Relaxed structures: ZrScFe7

In ZrScFe7, every Fe atom was replaced by Ni or Ru. Each began in the structure of ZrScFe7, and the atoms and the lattice relaxed within its symmetry.

ZrScFe7 (Cm), spin-polarized, relaxed in r2SCAN (VASP):
{"group": "Cm", "cell": {"a": 4.835, "b": 8.454, "c": 6.348, "beta": 105.28}, "sites": [["Fe", "2a", 0.0009, 0, 0.0001], ["Fe", "4b", 0.1173, 0.1654, 0.344], ["Fe", "4b", 0.2507, 0.2503, 0.0006], ["Fe", "4b", 0.3814, 0.3328, 0.6536], ["Sc", "2a", 0.0889, 0.5, 0.2594], ["Zr", "2a", 0.4115, 0, 0.7442]]}

ZrScFe7 (Cm), spin-polarized, relaxed in PBEsol (VASP):
{"group": "Cm", "cell": {"a": 4.759, "b": 8.192, "c": 6.148, "beta": 104.17}, "sites": [["Fe", "2a", 0.4988, 0.5, 0.9997], ["Fe", "4b", 0.1136, 0.1682, 0.3438], ["Fe", "4b", 0.2491, 0.25, 0.9993], ["Fe", "4b", 0.3882, 0.3323, 0.6568], ["Sc", "2a", 0.4126, 0, 0.7368], ["Zr", "2a", 0.0866, 0.5, 0.2635]]}

ZrScNi7 (Cm), relaxed in PBEsol (VASP):
{"group": "Cm", "cell": {"a": 4.629, "b": 8.082, "c": 6.181, "beta": 105.52}, "sites": [["Ni", "2a", 0.0008, 0, 0.0003], ["Ni", "4b", 0.1217, 0.1675, 0.3438], ["Ni", "4b", 0.2494, 0.2504, 0.9994], ["Ni", "4b", 0.3787, 0.3335, 0.6569], ["Sc", "2a", 0.3968, 0, 0.7278], ["Zr", "2a", 0.1029, 0.5, 0.2715]]}

ZrScRu7 (Cm), relaxed in PBEsol (VASP):
{"group": "Cm", "cell": {"a": 5.017, "b": 8.725, "c": 6.578, "beta": 104.66}, "sites": [["Ru", "2a", 0.0216, 0, 0.0411], ["Ru", "4b", 0.0987, 0.1946, 0.3525], ["Ru", "4b", 0.2537, 0.2487, 0.9822], ["Ru", "4b", 0.3898, 0.3605, 0.6558], ["Sc", "2a", 0.4146, 0, 0.7319], ["Zr", "2a", 0.0793, 0.5, 0.246]]}

ZrScRu7 (Cm), held on the lattice of ZrScFe7, relaxed in r2SCAN (VASP):
{"group": "Cm", "cell": {"a": 4.835, "b": 8.454, "c": 6.348, "beta": 105.28}, "sites": [["Ru", "2a", 0.4892, 0.5, 0.9783], ["Ru", "4b", 0.1233, 0.1479, 0.3533], ["Ru", "4b", 0.2521, 0.2499, 0.0098], ["Ru", "4b", 0.3757, 0.3288, 0.643], ["Sc", "2a", 0.418, 0, 0.7479], ["Zr", "2a", 0.0905, 0.5, 0.2617]]}

ZrScRu7 (Cm), held on the lattice of ZrScFe7, relaxed in PBEsol (VASP):
{"group": "Cm", "cell": {"a": 4.759, "b": 8.192, "c": 6.147, "beta": 104.17}, "sites": [["Ru", "2a", 0.4607, 0.5, 0.9957], ["Ru", "4b", 0.1355, 0.1563, 0.3549], ["Ru", "4b", 0.2577, 0.2379, 0.0017], ["Ru", "4b", 0.3769, 0.3414, 0.644], ["Sc", "2a", 0.0883, 0.5, 0.2602], ["Zr", "2a", 0.4109, 0, 0.743]]}
